Relaxed structures from a DFT study of GaCl3 adsorbed on hydroxylated bixbyite In2O3(111), with 3.4 bridging OH per nm²

They can include metastable forms and reference structures, such as a clean host or a free molecule. Learned potentials proposed many of the starting structures, and made any amorphous part.

A slab (Cl3GaH12In48O78), relaxed in r2SCAN+rVV10 with the first 49 atoms held:
142
Lattice="14.3236 0 0 -7.1618 12.4046 0 0 0 32" pbc="T T F"
H 4.276 0.312 5.001
H 11.913 3.546 5
H 5.291 8.563 5
H 0.086 6.326 5.257
H -1.729 9.163 5.256
H 1.632 9.319 5.257
O 4.125 0.157 5.938
O 12.12 3.493 5.937
O 5.232 8.755 5.94
O -0.043 6.332 6.211
O 1.694 9.202 6.211
O -1.659 9.272 6.21
O 3.449 5.996 6.622
O -3.696 6.417 6.621
O 0.241 12.394 6.621
O 8.838 3.029 6.812
O 5.363 3.233 6.812
O 7.277 6.14 6.812
O 10.528 0.131 6.859
O 2.008 3.218 6.858
O 8.942 9.053 6.859
In -1.904 5.331 7.169
In 3.492 8.091 7.17
In -1.595 11.385 7.169
In 3.666 1.933 7.328
In 7.031 1.986 7.265
In 10.812 2.209 7.328
In 9.084 5.096 7.264
In 5.364 5.319 7.264
In 7 8.26 7.328
In -0.003 8.269 7.389
In 1.7 5.216 7.525
In -3.497 8.32 7.525
In 1.79 11.269 7.525
In 0.347 2.245 7.673
In -5.394 10.978 7.673
In 5.04 11.583 7.672
O 1.87 0.644 7.817
O 12.826 1.298 7.816
O 6.782 10.46 7.818
O -0.257 4.351 8.133
O 3.517 10.007 8.134
O -3.268 10.448 8.133
O 5.279 0.783 8.196
O 11.002 4.181 8.196
O 5.197 7.437 8.195
O -1.653 7.294 8.305
O 1.667 7.327 8.305
O -0.021 10.185 8.306
O 7.304 2.241 9.329
O 5.442 4.946 9.328
O 8.709 5.211 9.321
O 10.556 1.842 9.513
O 3.48 2.338 9.528
O 7.45 8.217 9.519
O 1.944 4.882 9.687
O -3.901 8.282 9.695
O 1.943 11.65 9.689
O 0.29 2.02 9.841
O 5.259 11.647 9.846
O -5.542 11.132 9.855
In 2.053 0.87 10.154
In 5.412 1.291 10.207
In 12.537 1.345 10.165
In 10.502 4.047 10.202
In 5.559 7.07 10.206
In 6.888 10.182 10.167
In 0.002 4.136 10.311
In -3.56 10.325 10.322
In 3.566 10.335 10.314
In 8.766 1.21 10.444
In 7.157 4.141 10.366
In 3.812 4.22 10.467
In 1.78 6.933 10.461
In 8.9 6.986 10.46
In -2.061 7.373 10.458
In 0.255 10.496 10.454
O -0.286 6.24 10.768
O 1.873 9.037 10.791
O -1.598 9.526 10.797
O -1.934 3.382 10.945
O 5.188 9.037 10.937
O -3.259 12.38 10.966
O 10.821 5.92 11.122
O 3.756 6.426 11.136
O 6.856 0.054 11.17
O 5.591 3.05 11.368
O 8.883 3.325 11.361
O 6.994 6.037 11.375
O 12.651 0.941 12.307
O 1.627 0.993 12.288
O 7.19 10.481 12.297
O 9.191 0.858 12.428
O 0.269 3.94 12.485
O 3.325 4.072 12.472
O 9.026 7.505 12.453
O -3.789 10.21 12.546
O 3.604 10.66 12.479
O -1.881 7.564 12.744
O 1.473 7.001 12.812
O 0.33 10.248 12.8
In -0.345 6.017 12.959
In 2.088 9.112 12.977
In -1.734 9.608 13
In -1.689 3.051 13.112
In 5.354 9.406 13.1
In -3.753 12.345 13.084
In 7.15 12.399 13.207
In 7.425 0.033 13.303
In 3.492 6.061 13.334
In 10.645 6.333 13.329
In 8.985 2.963 13.438
In 5.24 3.167 13.441
In 10.867 0.172 13.462
In 1.891 2.934 13.47
In 7.283 6.295 13.453
In 8.754 9.295 13.482
O 7.069 2.109 13.84
O -2.006 5.042 13.776
O 3.768 8.149 13.772
O 8.952 5.045 13.86
O 5.468 5.234 13.88
O 3.69 1.809 14.01
O 10.899 2.264 14.042
O 6.899 8.301 14.019
O -1.792 11.66 13.975
O -5.517 11.404 14.343
O 0.041 1.934 14.399
O 5.468 11.449 14.393
O 1.971 11.833 14.631
O 2.174 4.779 14.69
O -4.217 8.041 14.688
H 5.534 11.325 15.346
H -5.291 11.498 15.282
H -0.08 1.929 15.355
H -3.826 8.231 15.545
H 2.284 4.787 15.645
H 1.82 11.98 15.571
Cl -1.17 9.177 15.678
Ga -1.755 11.352 15.802
Cl 6.877 0.123 16.84
Cl -3.669 11.44 16.833

A slab (Cl3GaH12In48O78), relaxed in r2SCAN+rVV10 with the first 49 atoms held:
142
Lattice="14.3236 0 0 -7.1618 12.4046 0 0 0 32" pbc="T T F"
H 4.276 0.312 5.001
H 11.913 3.546 5
H 5.291 8.563 5
H 0.086 6.326 5.257
H -1.729 9.163 5.256
H 1.632 9.319 5.257
O 4.125 0.157 5.938
O 12.12 3.493 5.937
O 5.232 8.755 5.94
O -0.043 6.332 6.211
O 1.694 9.202 6.211
O -1.659 9.272 6.21
O 3.449 5.996 6.622
O -3.696 6.417 6.621
O 0.241 12.394 6.621
O 8.838 3.029 6.812
O 5.363 3.233 6.812
O 7.277 6.14 6.812
O 10.528 0.131 6.859
O 2.008 3.218 6.858
O 8.942 9.053 6.859
In -1.904 5.331 7.169
In 3.492 8.091 7.17
In -1.595 11.385 7.169
In 3.666 1.933 7.328
In 7.031 1.986 7.265
In 10.812 2.209 7.328
In 9.084 5.096 7.264
In 5.364 5.319 7.264
In 7 8.26 7.328
In -0.003 8.269 7.389
In 1.7 5.216 7.525
In -3.497 8.32 7.525
In 1.79 11.269 7.525
In 0.347 2.245 7.673
In -5.394 10.978 7.673
In 5.04 11.583 7.672
O 1.87 0.644 7.817
O 12.826 1.298 7.816
O 6.782 10.46 7.818
O -0.257 4.351 8.133
O 3.517 10.007 8.134
O -3.268 10.448 8.133
O 5.279 0.783 8.196
O 11.002 4.181 8.196
O 5.197 7.437 8.195
O -1.653 7.294 8.305
O 1.667 7.327 8.305
O -0.021 10.185 8.306
O 7.324 2.234 9.335
O 5.447 4.941 9.324
O 8.716 5.199 9.327
O 10.545 1.846 9.533
O 3.476 2.338 9.524
O 7.449 8.214 9.517
O 1.944 4.88 9.683
O -3.908 8.281 9.685
O 1.962 11.649 9.702
O 0.284 2.016 9.849
O -5.56 11.139 9.846
O 5.26 11.646 9.852
In 2.056 0.87 10.172
In 5.424 1.276 10.21
In 12.528 1.341 10.165
In 10.496 4.048 10.209
In 5.559 7.062 10.203
In 6.888 10.179 10.168
In 0.004 4.14 10.299
In -3.584 10.332 10.313
In 3.572 10.317 10.302
In 7.158 4.127 10.365
In -2.058 7.395 10.448
In 8.77 1.201 10.499
In 3.817 4.211 10.461
In 1.786 6.921 10.454
In 8.9 6.985 10.451
In 0.268 10.486 10.46
O -0.295 6.249 10.765
O 1.884 9.017 10.767
O -1.608 9.533 10.774
O -1.932 3.379 10.945
O 5.194 9.028 10.941
O -3.258 12.383 10.952
O 10.838 5.935 11.111
O 3.761 6.415 11.132
O 6.909 0.061 11.158
O 5.59 3.042 11.367
O 8.886 3.33 11.4
O 6.995 6.029 11.366
O 1.627 0.965 12.308
O 12.593 0.96 12.34
O 7.171 10.48 12.304
O 9.018 7.492 12.448
O 9.185 0.927 12.535
O 0.294 3.955 12.465
O 3.318 4.061 12.463
O -3.89 10.194 12.486
O 3.589 10.629 12.461
O 1.483 6.975 12.801
O -1.862 7.613 12.801
O 0.36 10.198 12.791
In -0.351 6.028 12.945
In 2.095 9.074 12.954
In -1.779 9.678 12.957
In -1.613 3.045 13.08
In 5.359 9.387 13.109
In -3.687 12.328 13.116
In 7.143 12.391 13.219
In 3.493 6.043 13.332
In 10.646 6.35 13.302
In 0.16 12.393 13.347
In 5.198 3.158 13.441
In 7.275 6.284 13.44
In 10.833 0.079 13.481
In 1.889 2.92 13.474
In 8.867 2.967 13.491
In 8.745 9.292 13.466
O -2.03 5.02 13.697
O 8.962 5.05 13.845
O 3.776 8.129 13.768
O -1.795 11.596 13.774
O 6.99 2.085 13.853
O 5.468 5.225 13.872
O 3.657 1.82 14.035
O 6.911 8.286 14.031
O 10.945 2.26 14.211
O 0.014 1.943 14.379
O -5.513 11.398 14.399
O 5.456 11.414 14.354
O 2.173 4.773 14.682
O -4.111 8.112 14.678
O 1.912 11.833 14.659
H -0.178 2.067 15.32
H 5.424 11.442 15.321
H -5.459 11.512 15.355
H 2.244 4.787 15.64
H -4.199 7.975 15.626
H 1.919 11.949 15.615
Ga 11.017 2.406 16.062
Cl 8.995 3.049 16.522
Cl -1.623 3.605 16.713
Cl 11.343 0.383 16.89

A slab (Cl3GaH12In48O78), relaxed in r2SCAN+rVV10 with the first 49 atoms held:
142
Lattice="14.3236 0 0 -7.1618 12.4046 0 0 0 32" pbc="T T F"
H 4.276 0.312 5.001
H 11.913 3.546 5
H 5.291 8.563 5
H 0.086 6.326 5.257
H -1.729 9.163 5.256
H 1.632 9.319 5.257
O 4.125 0.157 5.938
O 12.12 3.493 5.937
O 5.232 8.755 5.94
O -0.043 6.332 6.211
O 1.694 9.202 6.211
O -1.659 9.272 6.21
O 3.449 5.996 6.622
O -3.696 6.417 6.621
O 0.241 12.394 6.621
O 8.838 3.029 6.812
O 5.363 3.233 6.812
O 7.277 6.14 6.812
O 10.528 0.131 6.859
O 2.008 3.218 6.858
O 8.942 9.053 6.859
In -1.904 5.331 7.169
In 3.492 8.091 7.17
In -1.595 11.385 7.169
In 3.666 1.933 7.328
In 7.031 1.986 7.265
In 10.812 2.209 7.328
In 9.084 5.096 7.264
In 5.364 5.319 7.264
In 7 8.26 7.328
In -0.003 8.269 7.389
In 1.7 5.216 7.525
In -3.497 8.32 7.525
In 1.79 11.269 7.525
In 0.347 2.245 7.673
In -5.394 10.978 7.673
In 5.04 11.583 7.672
O 1.87 0.644 7.817
O 12.826 1.298 7.816
O 6.782 10.46 7.818
O -0.257 4.351 8.133
O 3.517 10.007 8.134
O -3.268 10.448 8.133
O 5.279 0.783 8.196
O 11.002 4.181 8.196
O 5.197 7.437 8.195
O -1.653 7.294 8.305
O 1.667 7.327 8.305
O -0.021 10.185 8.306
O 7.324 2.234 9.335
O 5.447 4.941 9.324
O 8.716 5.199 9.327
O 10.545 1.847 9.533
O 3.476 2.338 9.524
O 7.449 8.214 9.517
O 1.944 4.88 9.683
O -3.908 8.281 9.685
O 1.962 11.649 9.702
O 0.284 2.016 9.849
O -5.56 11.139 9.846
O 5.26 11.646 9.852
In 2.056 0.87 10.171
In 5.424 1.276 10.21
In 12.528 1.341 10.164
In 10.496 4.047 10.209
In 5.56 7.062 10.203
In 6.887 10.179 10.167
In 0.003 4.14 10.299
In -3.584 10.332 10.312
In 3.571 10.317 10.301
In 7.158 4.127 10.365
In -2.058 7.394 10.448
In 8.77 1.201 10.499
In 3.817 4.211 10.46
In 1.785 6.92 10.453
In 8.9 6.985 10.451
In 0.268 10.486 10.46
O -0.295 6.248 10.765
O 1.883 9.016 10.767
O -1.608 9.533 10.774
O -1.932 3.379 10.944
O 5.194 9.027 10.94
O -3.258 12.383 10.952
O 10.838 5.935 11.111
O 3.76 6.415 11.132
O 6.909 0.061 11.158
O 5.589 3.042 11.366
O 8.886 3.33 11.4
O 6.995 6.029 11.366
O 1.627 0.964 12.307
O 12.593 0.959 12.338
O 7.171 10.479 12.303
O 9.018 7.491 12.448
O 9.185 0.927 12.535
O 0.294 3.954 12.465
O 3.318 4.061 12.463
O -3.89 10.194 12.485
O 3.589 10.628 12.461
O 1.483 6.974 12.8
O -1.862 7.613 12.801
O 0.36 10.198 12.792
In -0.35 6.027 12.945
In 2.095 9.074 12.953
In -1.779 9.678 12.957
In -1.613 3.045 13.079
In 5.359 9.386 13.109
In -3.687 12.327 13.115
In 7.142 12.391 13.216
In 3.493 6.043 13.331
In 10.647 6.35 13.301
In 0.16 12.392 13.347
In 5.198 3.158 13.44
In 7.276 6.284 13.439
In 10.833 0.079 13.48
In 1.889 2.919 13.473
In 8.867 2.966 13.492
In 8.745 9.292 13.466
O -2.03 5.019 13.697
O 8.963 5.05 13.845
O 3.775 8.129 13.768
O -1.795 11.596 13.775
O 6.989 2.085 13.852
O 5.468 5.225 13.872
O 3.656 1.819 14.034
O 6.911 8.286 14.031
O 10.948 2.259 14.21
O 0.013 1.942 14.378
O -5.513 11.397 14.398
O 5.457 11.414 14.352
O 2.17 4.773 14.681
O -4.108 8.114 14.677
O 1.913 11.835 14.66
H -0.178 2.064 15.32
H 5.425 11.444 15.32
H -5.461 11.512 15.354
H 2.24 4.787 15.639
H -4.191 7.982 15.625
H 1.921 11.95 15.616
Ga 11.019 2.404 16.062
Cl 8.991 3.037 16.517
Cl -1.627 3.609 16.717
Cl 11.349 0.383 16.892

A slab (Cl3GaH12In48O78), relaxed in r2SCAN+rVV10 with the first 49 atoms held:
142
Lattice="14.3236 0 0 -7.1618 12.4046 0 0 0 32" pbc="T T F"
H 4.276 0.312 5.001
H 11.913 3.546 5
H 5.291 8.563 5
H 0.086 6.326 5.257
H -1.729 9.163 5.256
H 1.632 9.319 5.257
O 4.125 0.157 5.938
O 12.12 3.493 5.937
O 5.232 8.755 5.94
O -0.043 6.332 6.211
O 1.694 9.202 6.211
O -1.659 9.272 6.21
O 3.449 5.996 6.622
O -3.696 6.417 6.621
O 0.241 12.394 6.621
O 8.838 3.029 6.812
O 5.363 3.233 6.812
O 7.277 6.14 6.812
O 10.528 0.131 6.859
O 2.008 3.218 6.858
O 8.942 9.053 6.859
In -1.904 5.331 7.169
In 3.492 8.091 7.17
In -1.595 11.385 7.169
In 3.666 1.933 7.328
In 7.031 1.986 7.265
In 10.812 2.209 7.328
In 9.084 5.096 7.264
In 5.364 5.319 7.264
In 7 8.26 7.328
In -0.003 8.269 7.389
In 1.7 5.216 7.525
In -3.497 8.32 7.525
In 1.79 11.269 7.525
In 0.347 2.245 7.673
In -5.394 10.978 7.673
In 5.04 11.583 7.672
O 1.87 0.644 7.817
O 12.826 1.298 7.816
O 6.782 10.46 7.818
O -0.257 4.351 8.133
O 3.517 10.007 8.134
O -3.268 10.448 8.133
O 5.279 0.783 8.196
O 11.002 4.181 8.196
O 5.197 7.437 8.195
O -1.653 7.294 8.305
O 1.667 7.327 8.305
O -0.021 10.185 8.306
O 7.329 2.233 9.331
O 5.462 4.938 9.321
O 8.721 5.183 9.337
O 3.476 2.354 9.514
O 7.453 8.21 9.526
O 10.545 1.828 9.55
O 1.941 4.889 9.681
O -3.906 8.271 9.689
O 1.958 11.644 9.715
O 0.305 2.036 9.835
O -5.563 11.137 9.844
O 5.252 11.653 9.847
In 2.057 0.872 10.149
In 12.561 1.363 10.117
In 5.398 1.302 10.189
In 10.495 4.032 10.208
In 5.573 7.064 10.203
In 6.887 10.188 10.162
In 0.007 4.158 10.306
In -3.576 10.325 10.319
In 3.568 10.319 10.312
In 7.163 4.114 10.37
In 3.817 4.23 10.446
In 8.758 1.18 10.523
In 1.788 6.939 10.458
In 8.906 6.974 10.463
In -2.062 7.393 10.464
In 0.263 10.479 10.478
O -0.285 6.261 10.772
O 1.89 9.034 10.805
O -1.604 9.54 10.799
O -1.923 3.395 10.928
O 5.197 9.043 10.924
O -3.274 12.388 10.922
O 6.874 0.079 11.103
O 10.829 5.91 11.126
O 3.765 6.417 11.098
O 5.592 3.041 11.373
O 8.892 3.248 11.394
O 6.998 6.014 11.375
O 12.736 0.972 12.244
O 1.645 0.997 12.292
O 7.171 10.495 12.312
O 3.322 4.085 12.447
O 0.281 3.97 12.481
O 9.013 7.463 12.466
O -3.911 10.185 12.475
O 3.619 10.68 12.507
O 9.085 0.742 12.633
O -1.888 7.602 12.75
O 1.49 6.996 12.806
O 0.363 10.266 12.823
In -0.344 6.063 12.963
In 2.089 9.09 13.013
In -1.786 9.664 13.018
In -1.651 3.095 13.086
In 5.384 9.4 13.085
In -3.732 12.355 13.078
In 0.035 0.002 13.221
In 7.142 0.067 13.258
In 11.001 0.236 13.259
In 3.508 6.058 13.306
In 10.653 6.332 13.326
In 5.201 3.199 13.444
In 8.953 2.947 13.48
In 1.895 2.956 13.471
In 7.289 6.286 13.453
In 8.756 9.281 13.467
O 3.841 8.111 13.651
O -1.891 11.643 13.705
O -1.99 5.063 13.784
O 7.015 2.173 13.892
O 8.962 5.027 13.878
O 5.471 5.251 13.885
O 3.659 1.855 14.032
O 10.924 2.256 13.96
O 6.923 8.304 14.034
O 0.029 1.956 14.39
O -5.498 11.413 14.405
O 5.455 11.549 14.387
O 2.189 4.801 14.68
O -4.168 8.059 14.675
H -0.112 1.972 15.343
H 5.441 11.482 15.348
H -5.415 11.544 15.356
O 0.559 12.163 15.379
H 2.307 4.818 15.634
H -3.884 8.164 15.586
Cl -1.171 9.148 15.693
H 7.317 0.514 15.825
Cl 2.282 9.592 15.754
Ga 0.401 10.586 16.321
Cl 0.185 11.024 18.403
